Relaxed structures from a DFT study of Cl substituting for Al at the metastable form of the Σ5 (310)[001] symmetric tilt grain boundary in θ-CuAl2

They can include metastable forms and reference structures, such as a clean host or a free molecule. Learned potentials proposed many of the starting structures, and made any amorphous part.

A periodic cell (Al63ClCu32), relaxed in r2SCAN:
96
Lattice="12.0028 0 0 0 12.0028 0 0 0 9.5995" pbc="T T T"
Al 8.043 0.961 0.031
Al 6.976 3.978 0.031
Al 3.962 5.019 0.025
Al 2.025 6.959 0.019
Al 7.992 7.012 0.033
Al 5.057 8.043 0.036
Al 0.991 9.968 0.029
Al 6.96 9.952 0.029
Al 4.022 10.992 0.033
Al 9.969 11.035 0.03
Al 2.161 0.869 0.099
Al 10.837 1.824 0.075
Al 5.131 2.024 0.061
Al 9.882 5.156 0.088
Al 11.038 8.122 0.058
Cu 0.032 0.021 1.233
Cu 3.075 2.95 1.218
Cu 9.036 3.028 1.232
Cu 5.982 6.001 1.231
Cu 11.964 6.066 1.214
Cu 3.012 8.972 1.228
Cu 8.997 9.034 1.236
Cu 6.044 11.989 1.236
Al 1.98 4.969 2.299
Al 4.008 0.945 2.433
Al 6.997 2.046 2.433
Al 0.997 2.074 2.428
Al 5.082 3.945 2.426
Al 11.094 3.983 2.431
Al 8.043 5.062 2.425
Al 3.92 6.908 2.435
Al 9.96 6.998 2.433
Al 0.953 8.072 2.426
Al 6.962 8.055 2.432
Al 5.069 9.957 2.431
Al 11.055 9.99 2.438
Al 2.069 11.038 2.424
Al 8.053 11.044 2.441
Al 9.954 0.945 2.513
Cu 0.032 0.021 3.629
Cu 6.035 0.008 3.63
Cu 3.042 3.019 3.613
Cu 9.029 3.027 3.629
Cu 0.029 6.032 3.61
Cu 6.002 6.012 3.617
Cu 3.023 8.996 3.614
Cu 9.016 9.023 3.629
Al 2.116 0.936 4.721
Al 9.949 5.114 4.717
Al 8.077 0.971 4.829
Al 5.078 2.053 4.828
Al 11.111 2.104 4.805
Al 1.004 3.999 4.824
Al 6.971 3.964 4.816
Al 3.985 5.056 4.801
Al 2.064 6.975 4.797
Al 8.041 6.998 4.813
Al 5.087 8.074 4.797
Al 11.066 8.067 4.823
Al 0.975 9.967 4.814
Al 6.977 9.971 4.826
Al 4.004 11.041 4.811
Al 9.983 11.069 4.829
Cu 0.019 0.028 6.018
Cu 6.036 0.006 6.021
Cu 3.034 3.032 6.024
Cu 9.035 3.013 6.018
Cu 0.041 6.027 6.022
Cu 6.033 6.021 6.009
Cu 3.031 9.024 6.006
Cu 9.017 9.028 6.021
Al 2.2 5.193 7.116
Al 4.018 0.918 7.211
Al 9.949 0.94 7.197
Al 1.312 1.732 7.175
Al 6.983 2.041 7.219
Al 5.111 3.976 7.183
Al 10.754 4.295 7.167
Al 8.022 5.072 7.227
Al 9.932 7.006 7.205
Al 4.061 7.053 7.202
Al 0.984 8.103 7.183
Al 6.966 8.057 7.221
Al 5.072 9.959 7.217
Al 11.053 9.976 7.219
Al 2.075 11.013 7.221
Al 8.057 11.051 7.222
Cu 3.178 2.966 8.42
Cu 8.995 3.016 8.424
Cu 6.001 6.004 8.427
Cu 11.975 6.167 8.417
Cu 3.015 8.996 8.424
Cu 9.003 9.015 8.426
Cu 0.023 11.985 8.426
Cu 6.026 11.994 8.428
Cl 0.39 3.377 8.648

A periodic cell (Al111ClCu56), relaxed in r2SCAN with the first 24 atoms held:
168
Lattice="9.5995 0 0 -2.3999 9.4891 0 0 0 26.8257" pbc="T T T"
Al 3.6 2.923 0.104
Al 8.4 2.923 0.104
Al -1.199 8.609 0.603
Al 3.6 8.609 0.603
Al 1.2 2.203 1.254
Al 6 2.203 1.254
Cu 0.021 4.552 1.333
Cu 2.38 4.552 1.333
Cu 4.82 4.552 1.333
Cu 7.179 4.552 1.333
Al 3.6 0.436 1.421
Al 8.4 0.436 1.421
Al 1.2 6.786 1.358
Al 6 6.786 1.358
Al 1.2 6.831 25.486
Al 6 6.831 25.486
Al 1.2 3.562 25.773
Al 6 3.562 25.773
Cu 0.025 1.041 26.032
Cu 2.376 1.041 26.032
Cu 4.824 1.041 26.032
Cu 7.175 1.041 26.032
Al -1.199 5.928 26.422
Al 3.6 5.928 26.422
Al 3.594 2.866 2.872
Al 8.393 2.867 2.872
Al -1.205 6.111 2.879
Al 3.598 6.113 2.871
Cu -0.002 8.33 2.973
Cu 2.398 8.328 2.969
Cu 4.799 8.332 2.969
Cu 7.2 8.33 2.974
Al 1.193 0.994 3.527
Al 5.995 0.99 3.531
Al 1.195 4.287 3.549
Al 5.997 4.293 3.548
Al 1.191 6.747 4.611
Al 5.997 6.748 4.622
Al 3.594 0.349 4.713
Al 8.396 0.35 4.715
Cu 4.792 2.624 5.048
Cu -0.013 2.622 5.058
Cu 2.391 2.616 5.05
Cu 7.194 2.623 5.052
Al -1.205 4.879 5.288
Al 3.585 4.875 5.276
Al -1.206 8.081 5.28
Al 3.595 8.073 5.257
Al 1.18 0.986 6.582
Al 5.989 0.968 6.551
Al 1.182 4.217 6.64
Al 5.998 4.237 6.622
Cu 2.384 6.476 6.847
Cu -0.011 6.457 6.877
Cu 4.785 6.471 6.863
Cu 7.19 6.467 6.884
Al 5.983 8.703 7.144
Al 3.585 2.377 7.239
Al 1.177 8.696 7.151
Al 8.387 2.385 7.272
Al 3.588 4.842 8.374
Al -1.226 8.037 8.444
Al -1.218 4.817 8.461
Al 3.584 8.04 8.467
Cu -0.038 0.758 8.828
Cu 2.379 0.763 8.833
Cu 4.787 0.751 8.778
Cu 7.176 0.761 8.805
Al 1.139 3.006 9.04
Al 6.057 3.039 8.988
Al 1.187 6.195 9.094
Al 5.979 6.197 9.105
Al 3.635 2.468 10.102
Al 8.342 2.297 10.425
Al 1.223 8.594 10.359
Al 5.89 8.584 10.376
Cu 2.371 4.594 10.562
Cu 4.782 4.567 10.632
Cu -0.02 4.473 10.711
Cu 7.196 4.559 10.751
Al -1.179 6.77 10.766
Al 1.154 0.113 10.877
Al 3.526 6.857 10.857
Al 5.947 0.502 11.039
Al 5.957 2.898 12.155
Al 5.898 6.053 12.254
Al 1.206 5.786 12.392
Cu -0.016 8.251 12.601
Cu 2.337 8.425 12.625
Cu 4.784 8.46 12.636
Al 3.509 4.046 12.693
Cu 7.145 8.427 12.662
Cl 2.369 1.996 12.837
Al 8.541 3.438 12.942
Al -1.277 6.394 13.416
Al 3.557 6.635 13.632
Al 8.395 0.866 14.03
Al 3.534 0.379 14.32
Cu -0.033 4.826 14.716
Cu 4.761 4.824 14.685
Cu 7.126 4.803 14.688
Al 1.087 7.13 14.7
Al 5.997 7.168 14.679
Al 5.979 2.609 14.825
Cu 2.337 4.891 14.752
Al -1.319 8.872 14.935
Al 3.651 9.011 14.882
Al 1.09 2.705 15.005
Al 3.548 3.327 16.312
Al -1.253 6.479 16.288
Al 3.56 6.537 16.313
Cu -0.056 1.092 16.447
Cu 2.34 1.087 16.431
Cu 4.75 1.113 16.409
Cu 7.163 1.107 16.433
Al 8.3 3.344 16.367
Al 5.949 5.141 16.938
Al 1.154 8.425 16.937
Al 5.956 8.432 16.945
Al 1.144 5.141 16.983
Al 1.159 2.699 18.079
Al 5.957 2.707 18.071
Al 3.552 9.092 18.144
Al -1.242 9.071 18.155
Cu -0.042 6.821 18.479
Cu 2.364 6.828 18.477
Cu 4.762 6.825 18.474
Cu 7.161 6.818 18.476
Al 3.56 1.404 18.715
Al 8.352 1.4 18.735
Al 3.571 4.58 18.709
Al 8.356 4.59 18.739
Al 1.179 8.498 19.97
Al 5.978 8.487 19.972
Al 1.171 5.263 20.095
Al 5.967 5.259 20.084
Cu -0.022 3.029 20.326
Cu 2.376 3.041 20.326
Cu 4.775 3.033 20.321
Cu 7.174 3.038 20.342
Al 5.984 0.804 20.548
Al 1.188 0.801 20.553
Al -1.223 7.09 20.698
Al 3.573 7.097 20.697
Al 3.585 1.466 21.9
Al 8.383 1.463 21.902
Al 3.591 4.689 21.906
Al 8.393 4.685 21.913
Cu -0.016 8.746 22.192
Cu 4.784 8.747 22.189
Cu 2.396 8.757 22.191
Cu 7.197 8.752 22.194
Al 1.197 6.509 22.468
Al 5.996 6.505 22.457
Al 1.19 3.358 22.578
Al 5.989 3.359 22.58
Al 1.197 0.927 23.761
Al 5.995 0.929 23.76
Al -1.202 7.269 23.878
Al 3.596 7.276 23.88
Al 3.601 2.696 24.243
Al 8.399 2.696 24.245
Cu -0.008 5.011 24.174
Cu 2.407 5.012 24.17
Cu 4.792 5.016 24.171
Cu 7.206 5.013 24.175
Al 1.195 9.145 24.347
Al 5.993 9.146 24.348

A periodic cell (Al111ClCu56), relaxed in r2SCAN with the first 24 atoms held:
168
Lattice="9.5995 0 0 -2.3999 9.4891 0 0 0 26.8257" pbc="T T T"
Al 3.6 2.923 0.104
Al 8.4 2.923 0.104
Al -1.199 8.609 0.603
Al 3.6 8.609 0.603
Al 1.2 2.203 1.254
Al 6 2.203 1.254
Cu 0.021 4.552 1.333
Cu 2.38 4.552 1.333
Cu 4.82 4.552 1.333
Cu 7.179 4.552 1.333
Al 3.6 0.436 1.421
Al 8.4 0.436 1.421
Al 1.2 6.786 1.358
Al 6 6.786 1.358
Al 1.2 6.831 25.486
Al 6 6.831 25.486
Al 1.2 3.562 25.773
Al 6 3.562 25.773
Cu 0.025 1.041 26.032
Cu 2.376 1.041 26.032
Cu 4.824 1.041 26.032
Cu 7.175 1.041 26.032
Al -1.199 5.928 26.422
Al 3.6 5.928 26.422
Al 3.588 2.866 2.877
Al 8.388 2.867 2.871
Al -1.204 6.114 2.876
Al 3.598 6.117 2.867
Cu -0.006 8.336 2.97
Cu 2.395 8.332 2.971
Cu 4.794 8.338 2.968
Cu 7.195 8.331 2.975
Al 1.188 0.998 3.533
Al 5.984 0.999 3.534
Al 1.19 4.292 3.549
Al 5.992 4.291 3.548
Al 1.181 6.756 4.617
Al 5.987 6.756 4.617
Al 3.585 0.356 4.716
Al 8.388 0.361 4.711
Cu -0.025 2.632 5.052
Cu 2.38 2.629 5.063
Cu 4.779 2.634 5.062
Cu 7.183 2.627 5.055
Al -1.224 4.892 5.278
Al 3.574 4.887 5.286
Al -1.214 8.086 5.274
Al 3.584 8.091 5.263
Al 1.168 0.983 6.568
Al 5.968 0.986 6.57
Al 1.159 4.242 6.632
Al 5.984 4.241 6.634
Cu -0.031 6.474 6.877
Cu 2.367 6.492 6.854
Cu 4.772 6.486 6.854
Cu 7.17 6.481 6.877
Al 5.969 8.719 7.146
Al 1.158 8.717 7.155
Al 3.57 2.4 7.266
Al 8.37 2.397 7.271
Al 8.358 4.84 8.444
Al 3.559 4.867 8.393
Al 3.562 8.079 8.436
Al -1.234 8.06 8.463
Cu -0.044 0.764 8.805
Cu 2.359 0.776 8.821
Cu 4.759 0.78 8.822
Cu 7.167 0.777 8.804
Al 1.096 3.023 9.024
Al 6.018 3.032 9.028
Al 1.158 6.232 9.1
Al 5.963 6.231 9.099
Al 3.555 2.46 10.207
Al 1.159 8.633 10.388
Al 5.953 8.621 10.378
Al 8.358 2.295 10.463
Cu 2.343 4.59 10.607
Cu 4.757 4.607 10.613
Cu -0.065 4.557 10.693
Cu 7.172 4.569 10.711
Al -1.236 6.864 10.811
Al 3.539 6.866 10.768
Al 1.129 0.446 11.027
Al 5.985 0.434 11.026
Al 1.184 2.877 12.086
Al 5.919 2.866 12.058
Al 5.949 6.046 12.226
Al 1.154 5.97 12.275
Cu 2.349 8.333 12.632
Cu -0.033 8.362 12.62
Cu 4.763 8.39 12.641
Cu 7.125 8.424 12.641
Cl 3.589 2.249 12.859
Al 8.336 3.409 13.083
Al 3.563 6.337 13.388
Al -1.262 6.469 13.478
Al 8.34 0.786 14.085
Al 3.559 0.394 14.291
Cu 2.323 4.808 14.735
Cu -0.043 4.859 14.74
Cu 7.134 4.868 14.75
Al 1.182 7.1 14.686
Al 5.921 7.155 14.658
Cu 4.777 4.816 14.753
Al 1.049 2.63 14.888
Al 6.064 2.641 14.909
Al -1.313 8.95 14.867
Al 3.608 8.904 14.875
Al 3.546 3.29 16.279
Al 3.561 6.491 16.277
Al -1.24 6.554 16.296
Cu 2.35 1.076 16.401
Cu 4.766 1.078 16.401
Al 8.359 3.316 16.354
Cu -0.051 1.077 16.463
Cu 7.165 1.066 16.458
Al 1.16 8.402 16.93
Al 5.965 8.411 16.93
Al 1.15 5.137 16.968
Al 5.966 5.142 16.972
Al 1.171 2.69 18.063
Al 5.969 2.688 18.062
Al 3.553 9.066 18.145
Al -1.228 9.072 18.155
Cu -0.029 6.818 18.483
Cu 2.374 6.81 18.476
Cu 4.765 6.822 18.479
Cu 7.168 6.818 18.479
Al 3.57 1.398 18.697
Al 8.369 1.392 18.741
Al 3.575 4.563 18.685
Al 8.376 4.582 18.712
Al 1.184 8.492 19.965
Al 5.985 8.483 19.977
Al 1.187 5.253 20.088
Al 5.968 5.255 20.083
Cu -0.014 3.031 20.325
Cu 2.386 3.03 20.32
Cu 4.783 3.025 20.314
Cu 7.184 3.038 20.328
Al 5.991 0.797 20.545
Al 1.19 0.798 20.551
Al -1.218 7.092 20.698
Al 3.581 7.092 20.697
Al 3.592 1.462 21.897
Al 8.389 1.459 21.894
Al 3.597 4.677 21.904
Al 8.397 4.685 21.909
Cu -0.011 8.746 22.192
Cu 4.786 8.743 22.191
Cu 7.2 8.749 22.196
Cu 2.4 8.751 22.188
Al 1.198 6.506 22.467
Al 5.998 6.503 22.463
Al 1.192 3.354 22.573
Al 5.996 3.355 22.573
Al 1.198 0.926 23.761
Al 5.999 0.926 23.762
Al -1.202 7.269 23.881
Al 3.601 7.275 23.885
Al 3.601 2.692 24.244
Al 8.403 2.692 24.242
Cu -0.005 5.011 24.173
Cu 2.409 5.009 24.169
Cu 4.793 5.01 24.171
Cu 7.209 5.009 24.172
Al 1.2 9.146 24.346
Al 5.995 9.145 24.348

A periodic cell (Al111ClCu56), relaxed in r2SCAN with the first 24 atoms held:
168
Lattice="9.5995 0 0 -2.3999 9.4891 0 0 0 26.8257" pbc="T T T"
Al 3.6 2.923 0.104
Al 8.4 2.923 0.104
Al -1.199 8.609 0.603
Al 3.6 8.609 0.603
Al 1.2 2.203 1.254
Al 6 2.203 1.254
Cu 0.021 4.552 1.333
Cu 2.38 4.552 1.333
Cu 4.82 4.552 1.333
Cu 7.179 4.552 1.333
Al 3.6 0.436 1.421
Al 8.4 0.436 1.421
Al 1.2 6.786 1.358
Al 6 6.786 1.358
Al 1.2 6.831 25.486
Al 6 6.831 25.486
Al 1.2 3.562 25.773
Al 6 3.562 25.773
Cu 0.025 1.041 26.032
Cu 2.376 1.041 26.032
Cu 4.824 1.041 26.032
Cu 7.175 1.041 26.032
Al -1.199 5.928 26.422
Al 3.6 5.928 26.422
Al 3.59 2.856 2.869
Al 8.389 2.857 2.866
Al -1.203 6.09 2.89
Al 3.596 6.095 2.881
Cu -0.004 8.311 2.969
Cu 2.395 8.306 2.973
Cu 4.795 8.31 2.967
Cu 7.195 8.305 2.971
Al 1.19 0.962 3.518
Al 5.983 0.961 3.517
Al 1.19 4.259 3.547
Al 5.991 4.26 3.549
Al 1.187 6.71 4.623
Al 5.984 6.713 4.629
Al 3.586 0.313 4.715
Al 8.387 0.316 4.701
Cu -0.022 2.584 5.043
Cu 2.383 2.582 5.049
Cu 4.778 2.583 5.047
Cu 7.183 2.578 5.043
Al 3.58 4.83 5.284
Al 8.375 4.83 5.286
Al -1.214 8.014 5.271
Al 3.587 8.01 5.273
Al 1.171 0.919 6.531
Al 5.969 0.915 6.532
Al 1.169 4.162 6.642
Al 5.981 4.156 6.647
Cu -0.029 6.389 6.883
Cu 2.373 6.389 6.881
Cu 4.774 6.384 6.894
Cu 7.171 6.393 6.893
Al 1.17 8.617 7.132
Al 5.964 8.619 7.109
Al 3.575 2.334 7.257
Al 8.367 2.332 7.254
Al 8.358 4.748 8.458
Al 3.569 4.75 8.461
Al -1.236 7.972 8.455
Al 3.566 7.952 8.483
Cu -0.049 0.676 8.736
Cu 7.171 0.674 8.74
Cu 2.366 0.695 8.761
Cu 4.764 0.689 8.765
Al 1.135 2.921 9.029
Al 5.988 2.933 9.036
Al 1.18 6.068 9.121
Al 5.952 6.104 9.151
Al 1.167 8.5 10.27
Al 5.953 8.528 10.348
Al 3.565 2.201 10.38
Al 8.357 2.2 10.416
Cu 2.355 4.392 10.716
Cu 4.756 4.41 10.73
Cu -0.053 4.475 10.696
Cu 7.172 4.487 10.711
Al 3.584 6.702 10.845
Al -1.271 6.755 10.821
Al 1.13 0.341 10.899
Al 5.991 0.362 10.918
Al 1.024 2.685 12.087
Al 6.088 2.698 12.086
Al 1.159 5.8 12.421
Al 5.953 5.831 12.415
Cu -0.025 8.296 12.47
Cu 2.349 8.291 12.47
Cu 4.779 8.52 12.641
Cu 7.138 8.525 12.642
Al 3.542 3.826 12.889
Cl 3.567 1.478 12.976
Al 8.36 3.737 12.992
Al -1.273 6.62 13.534
Al 3.586 6.637 13.578
Al 8.365 0.987 13.979
Al 1.15 7.396 14.604
Cu 4.784 4.93 14.739
Cu 2.337 4.966 14.74
Al 5.961 7.349 14.663
Al 1.108 2.776 14.823
Al 6.026 2.754 14.835
Cu -0.021 5.037 14.781
Cu 7.141 5.009 14.798
Al -1.198 9.087 14.849
Al 3.522 9.067 14.864
Al 3.559 3.391 16.291
Al 8.369 3.419 16.298
Al 3.571 6.621 16.312
Al -1.233 6.694 16.309
Cu -0.03 1.197 16.396
Cu 7.169 1.18 16.399
Cu 2.354 1.219 16.466
Cu 4.784 1.214 16.473
Al 1.168 8.56 16.93
Al 5.96 5.245 16.983
Al 1.169 5.261 16.974
Al 5.973 8.536 16.962
Al 1.173 2.813 18.076
Al 5.981 2.795 18.082
Al -1.229 9.188 18.153
Al 3.57 9.185 18.16
Cu -0.028 6.927 18.481
Cu 2.373 6.923 18.472
Cu 4.772 6.916 18.484
Cu 7.178 6.91 18.487
Al 3.574 1.497 18.727
Al 8.382 1.5 18.705
Al 3.577 4.661 18.697
Al 8.381 4.654 18.694
Al 1.186 8.583 19.969
Al 5.987 8.584 19.966
Al 1.181 5.339 20.077
Al 5.979 5.337 20.083
Cu -0.01 3.107 20.325
Cu 2.389 3.121 20.342
Cu 4.786 3.114 20.338
Cu 7.187 3.111 20.328
Al 1.194 0.879 20.564
Al 5.994 0.878 20.564
Al -1.215 7.154 20.7
Al 3.582 7.155 20.695
Al 3.593 1.516 21.89
Al 8.391 1.521 21.894
Al 3.599 4.744 21.921
Al 8.398 4.74 21.912
Cu -0.012 8.797 22.191
Cu 2.402 8.801 22.191
Cu 4.79 8.798 22.186
Cu 7.2 8.802 22.19
Al 1.198 6.553 22.473
Al 5.999 6.553 22.476
Al 1.192 3.392 22.579
Al 5.997 3.395 22.58
Al 1.199 0.96 23.764
Al 5.997 0.959 23.763
Al -1.201 7.305 23.88
Al 3.601 7.305 23.878
Al 3.604 2.715 24.249
Al 8.403 2.718 24.247
Cu -0.005 5.036 24.174
Cu 2.408 5.033 24.175
Cu 4.793 5.036 24.177
Cu 7.208 5.033 24.173
Al 1.199 9.154 24.348
Al 5.997 9.153 24.346

A periodic cell (Al111ClCu56), relaxed in r2SCAN with the first 24 atoms held:
168
Lattice="9.5995 0 0 -2.3999 9.4891 0 0 0 26.8257" pbc="T T T"
Al 3.6 2.923 0.104
Al 8.4 2.923 0.104
Al -1.199 8.609 0.603
Al 3.6 8.609 0.603
Al 1.2 2.203 1.254
Al 6 2.203 1.254
Cu 0.021 4.552 1.333
Cu 2.38 4.552 1.333
Cu 4.82 4.552 1.333
Cu 7.179 4.552 1.333
Al 3.6 0.436 1.421
Al 8.4 0.436 1.421
Al 1.2 6.786 1.358
Al 6 6.786 1.358
Al 1.2 6.831 25.486
Al 6 6.831 25.486
Al 1.2 3.562 25.773
Al 6 3.562 25.773
Cu 0.025 1.041 26.032
Cu 2.376 1.041 26.032
Cu 4.824 1.041 26.032
Cu 7.175 1.041 26.032
Al -1.199 5.928 26.422
Al 3.6 5.928 26.422
Al 3.585 2.867 2.871
Al 8.381 2.861 2.864
Al -1.203 6.104 2.874
Al 3.596 6.102 2.878
Cu -0.009 8.323 2.962
Cu 2.392 8.317 2.972
Cu 4.79 8.322 2.964
Cu 7.192 8.315 2.966
Al 1.181 0.978 3.517
Al 5.978 0.98 3.519
Al 1.185 4.271 3.543
Al 5.985 4.271 3.544
Al 1.17 6.726 4.612
Al 5.979 6.728 4.612
Al 3.577 0.338 4.698
Al 8.382 0.338 4.691
Cu -0.03 2.606 5.037
Cu 4.767 2.609 5.049
Cu 7.173 2.599 5.044
Cu 2.372 2.602 5.051
Al 3.564 4.848 5.276
Al 8.366 4.848 5.281
Al -1.225 8.04 5.265
Al 3.577 8.046 5.266
Al 1.162 0.948 6.537
Al 5.946 0.969 6.543
Al 1.168 4.183 6.648
Al 5.962 4.178 6.658
Cu -0.045 6.425 6.875
Cu 2.349 6.414 6.857
Cu 4.76 6.403 6.862
Cu 7.158 6.42 6.87
Al 1.128 8.673 7.109
Al 5.98 8.657 7.097
Al 8.366 2.372 7.248
Al 3.554 2.368 7.27
Al 3.55 8.101 8.26
Al 8.333 4.768 8.436
Al 3.537 4.765 8.476
Al -1.246 7.981 8.486
Cu -0.046 0.725 8.735
Cu 2.355 0.726 8.783
Cu 7.159 0.747 8.751
Cu 4.74 0.751 8.796
Al 1.168 2.974 9.049
Al 5.932 2.98 9.072
Al 1.12 6.131 9.11
Al 5.949 6.071 9.105
Al 5.978 8.546 10.211
Al 1.149 8.563 10.333
Al 8.335 2.224 10.435
Al 3.539 2.254 10.473
Al 3.505 6.859 10.531
Cu -0.07 4.476 10.649
Cu 7.119 4.481 10.72
Cu 4.727 4.517 10.828
Cu 2.363 4.562 10.8
Al 1.142 0.362 10.938
Al -1.288 6.743 10.864
Al 5.97 0.369 10.964
Al 1.106 2.736 12.037
Al 6.026 2.706 12.174
Al 0.923 5.91 12.338
Cu 4.768 8.128 12.328
Cu 7.134 8.324 12.456
Al 6.096 5.863 12.568
Cu 2.371 8.253 12.565
Cu -0.011 8.371 12.569
Al 8.375 3.861 12.87
Al 3.499 5.978 12.934
Al 8.61 1.053 12.953
Al 3.523 3.169 13.16
Al -1.315 6.723 13.758
Al 6.152 0.334 13.966
Al 3.503 0.535 14.154
Al 1.311 7.159 14.62
Cu 2.359 4.834 14.73
Cu 4.779 4.799 14.651
Cu -0.002 4.937 14.74
Al -1.452 9.206 14.698
Al 1.099 2.627 14.769
Cu 7.16 4.908 14.782
Al 6.043 2.749 14.966
Cl 4.837 7.928 15.157
Al 3.575 3.304 16.321
Al 8.422 3.391 16.349
Al 3.55 6.287 16.344
Al -1.201 6.605 16.341
Cu 2.378 1.097 16.398
Cu 4.808 1.089 16.381
Cu -0.019 1.156 16.494
Cu 7.183 1.223 16.562
Al 1.211 8.439 16.887
Al 1.129 5.135 16.991
Al 5.984 5.155 16.967
Al 6.021 8.572 17.085
Al 1.19 2.714 18.096
Al 5.963 2.765 18.121
Al -1.146 9.147 18.19
Al 3.556 9.147 18.2
Cu -0.002 6.877 18.477
Cu 2.399 6.85 18.46
Cu 4.785 6.86 18.464
Cu 7.182 6.881 18.461
Al 3.597 1.441 18.706
Al 3.598 4.588 18.718
Al 8.388 1.461 18.784
Al 8.389 4.638 18.755
Al 1.207 8.523 19.969
Al 5.996 8.524 19.992
Al 1.198 5.302 20.092
Al 5.98 5.295 20.073
Cu 2.392 3.072 20.334
Cu -0.007 3.08 20.358
Cu 4.789 3.064 20.355
Cu 7.191 3.088 20.37
Al 5.993 0.844 20.58
Al 1.205 0.852 20.591
Al -1.205 7.123 20.69
Al 3.598 7.119 20.69
Al 3.598 1.486 21.914
Al 8.395 1.488 21.914
Al 3.599 4.713 21.92
Al 8.399 4.725 21.929
Cu -0.002 8.767 22.196
Cu 2.405 8.765 22.198
Cu 4.793 8.766 22.198
Cu 7.21 8.768 22.194
Al 1.199 6.524 22.473
Al 6.001 6.522 22.466
Al 1.197 3.374 22.589
Al 5.995 3.374 22.602
Al 1.204 0.945 23.762
Al 6.003 0.938 23.766
Al -1.195 7.288 23.884
Al 3.599 7.281 23.877
Al 3.599 2.707 24.248
Cu -0.006 5.024 24.181
Cu 2.408 5.02 24.177
Cu 4.794 5.027 24.18
Cu 7.209 5.026 24.183
Al 8.402 2.706 24.252
Al 6.003 9.151 24.35
Al 1.202 9.149 24.352
